Relaxed crystal structures

TlNbO2Br2 (Amm2), relaxed in r2SCAN+rVV10:
{"group": "Amm2", "cell": {"a": 8.993, "b": 5.527, "c": 5.569}, "sites": [["Nb", "2a", 0, 0, 0.04], ["O", "4d", 0, 0.2508, 0.2481], ["Br", "4c", 0.2925, 0, 0.9882], ["Tl", "2b", 0.5, 0, 0.4854]]}

TlNbO2F2 (Amm2), relaxed in r2SCAN+rVV10:
{"group": "Amm2", "cell": {"a": 6.475, "b": 5.482, "c": 5.537}, "sites": [["Nb", "2a", 0, 0, 0.04], ["O", "4d", 0, 0.2546, 0.2543], ["F", "4c", 0.3056, 0, 1.0021], ["Tl", "2b", 0.5, 0, 0.5642]]}

TlNbO2F2 (Pc), relaxed in r2SCAN+rVV10:
{"group": "Pc", "cell": {"a": 7.763, "b": 6.235, "c": 7.555, "beta": 89.75}, "sites": [["Nb", "2a", 0.018, -0.007, 0.018], ["Nb", "2a", 0.5181, 0.0022, 0.0209], ["O", "2a", 0.2478, 0.9419, -0.007], ["O", "2a", 0.7475, 0.0636, 0.0207], ["O", "2a", -0.0057, 0.9133, 0.2572], ["O", "2a", 0.4943, 0.9129, 0.2577], ["F", "2a", 0.042, 0.3003, 0.0705], ["F", "2a", 0.9481, 0.7045, 0.9415], ["F", "2a", 0.4488, 0.2998, 0.0706], ["F", "2a", 0.5434, 0.7038, 0.9409], ["Tl", "2a", 0.2569, 0.5514, 0.2888], ["Tl", "2a", 0.757, 0.5549, 0.2371]]}

InNbO2F2 (Pca21), relaxed in r2SCAN+rVV10:
{"group": "Pca2_1", "cell": {"a": 7.471, "b": 6.279, "c": 7.884}, "sites": [["In", "4a", 0.2307, 0.0661, 0], ["Nb", "4a", 0.0037, 0.5002, 0.2813], ["O", "4a", 0.0126, 0.5487, 0.0572], ["O", "4a", 0.2499, 0.4093, 0.3144], ["F", "4a", 0.0619, 0.7952, 0.3507], ["F", "4a", 0.0699, 0.7981, 0.7726]]}

Tl3InNb4O8F8 (P1), relaxed in r2SCAN+rVV10:
{"group": "P1", "cell": {"a": 7.626, "b": 6.354, "c": 7.619, "alpha": 90.16, "beta": 89.75, "gamma": 90.07}, "sites": [["Nb", "1a", 0.018, 0.993, 0.018], ["Nb", "1a", 0.0211, 0.0021, 0.5156], ["Nb", "1a", 0.5218, -0.0005, 0.0155], ["Nb", "1a", 0.5138, 1.0076, 0.5197], ["O", "1a", 0.2546, 0.9356, 0.0243], ["O", "1a", 0.2539, -0.069, 0.4717], ["O", "1a", 0.7555, 0.0591, -0.0281], ["O", "1a", 0.7536, 1.0547, 0.5219], ["O", "1a", 0.9625, 0.9177, 0.2492], ["O", "1a", 0.0399, 0.0676, 0.7498], ["O", "1a", 0.5432, 0.9211, 0.249], ["O", "1a", 0.466, 0.0713, 0.751], ["F", "1a", 0.0487, 0.2952, 0.0514], ["F", "1a", -0.0437, 0.7023, 0.5522], ["F", "1a", 0.9626, 0.7056, 0.9379], ["F", "1a", 1.0474, 0.2932, 0.4417], ["F", "1a", 0.4557, 0.2936, 0.0516], ["F", "1a", 0.5426, 0.701, 0.5546], ["F", "1a", 0.5402, 0.705, 0.9364], ["F", "1a", 0.4535, 0.2911, 0.4434], ["Tl", "1a", 0.2654, 0.5735, 0.2574], ["Tl", "1a", 0.2644, 0.4667, 0.7624], ["In", "1a", 0.7676, 0.5997, 0.273], ["Tl", "1a", 0.7618, 0.4254, 0.7643]]}

TlNbO2F2 (Pc), relaxed in r2SCAN+rVV10:
{"group": "Pc", "cell": {"a": 7.626, "b": 6.281, "c": 10.786, "beta": 134.73}, "sites": [["Tl", "2a", 0, 0.0306, 0], ["Tl", "2a", 0.4922, 0.0807, 0.9941], ["Nb", "2a", 0.0045, 0.4922, 0.7532], ["Nb", "2a", 0.5067, 0.4977, 0.7515], ["O", "2a", 0.1963, 0.4231, 0.9835], ["O", "2a", 0.2343, 0.4349, 0.7435], ["O", "2a", 0.7071, 0.4341, 0.2159], ["O", "2a", 0.7499, 0.4243, 0.983], ["F", "2a", 0.0724, 0.2004, 0.2883], ["F", "2a", 0.4561, 0.2019, 0.673], ["F", "2a", 0.4792, 0.2021, 0.2877], ["F", "2a", 0.8669, 0.2035, 0.6741]]}

TlNbO2Cl2 (Amm2), relaxed in r2SCAN+rVV10:
{"group": "Amm2", "cell": {"a": 8.373, "b": 5.508, "c": 5.548}, "sites": [["Nb", "2a", 0, 0, 0.04], ["O", "4d", 0, 0.2517, 0.2492], ["Cl", "4c", 0.2959, 0, 0.9932], ["Tl", "2b", 0.5, 0, 0.491]]}

TlNbO2F2 (Cm), relaxed in r2SCAN+rVV10:
{"group": "Cm", "cell": {"a": 7.886, "b": 7.492, "c": 6.449, "beta": 91.66}, "sites": [["Tl", "2a", 0, 0, 0], ["Tl", "2a", 0.49, 0, 0.1447], ["Nb", "4b", 0.2222, 0.2531, 0.5886], ["O", "2a", 0.2228, 0, 0.6597], ["O", "2a", 0.6611, 0, 0.5182], ["O", "4b", 0.4492, 0.283, 0.5959], ["F", "4b", 0.1975, 0.1969, 0.2915], ["F", "4b", 0.1979, 0.3058, 0.8875]]}

TlNbO2F2 (Pc), relaxed in r2SCAN:
{"group": "Pc", "cell": {"a": 7.695, "b": 6.359, "c": 10.848, "beta": 134.82}, "sites": [["Tl", "2a", 0, 0.0413, 0], ["Tl", "2a", 0.4915, 0.0817, 0.9949], ["Nb", "2a", -0.0001, 0.4917, 0.7514], ["Nb", "2a", 0.5014, 0.4986, 0.7494], ["O", "2a", 0.1911, 0.4255, 0.9816], ["O", "2a", 0.2261, 0.4402, 0.7418], ["O", "2a", 0.7015, 0.4377, 0.2168], ["O", "2a", 0.7383, 0.428, 0.9809], ["F", "2a", 0.0588, 0.2029, 0.2836], ["F", "2a", 0.4472, 0.2048, 0.673], ["F", "2a", 0.4703, 0.2043, 0.2832], ["F", "2a", 0.8631, 0.206, 0.6747]]}

TlNbO2F2 (P31m), relaxed in r2SCAN+rVV10:
{"group": "P31m", "cell": {"a": 9.254, "c": 3.944}, "sites": [["Tl", "3c", 0.4241, 0, 0], ["Nb", "3c", 0.7707, 0, 0.4927], ["O", "3c", 0.177, 0, 0.446], ["O", "3c", 0.7543, 0, 0.9514], ["F", "6d", 0.1666, 0.6971, 0.4363]]}

TlNbO2F2 (Cc), relaxed in r2SCAN+rVV10:
{"group": "Cc", "cell": {"a": 3.956, "b": 13.158, "c": 7.748, "beta": 89.74}, "sites": [["Nb", "4a", 0.04, -0.0007, 0.018], ["O", "4a", 0.4986, -0.0035, 0.0057], ["O", "4a", -0.0084, 0.0191, 0.2563], ["F", "4a", -0.0051, 0.1473, 0.9814], ["F", "4a", -0.0049, 0.8493, 0.0258], ["Tl", "4a", 0.5216, 0.1913, 0.2615]]}
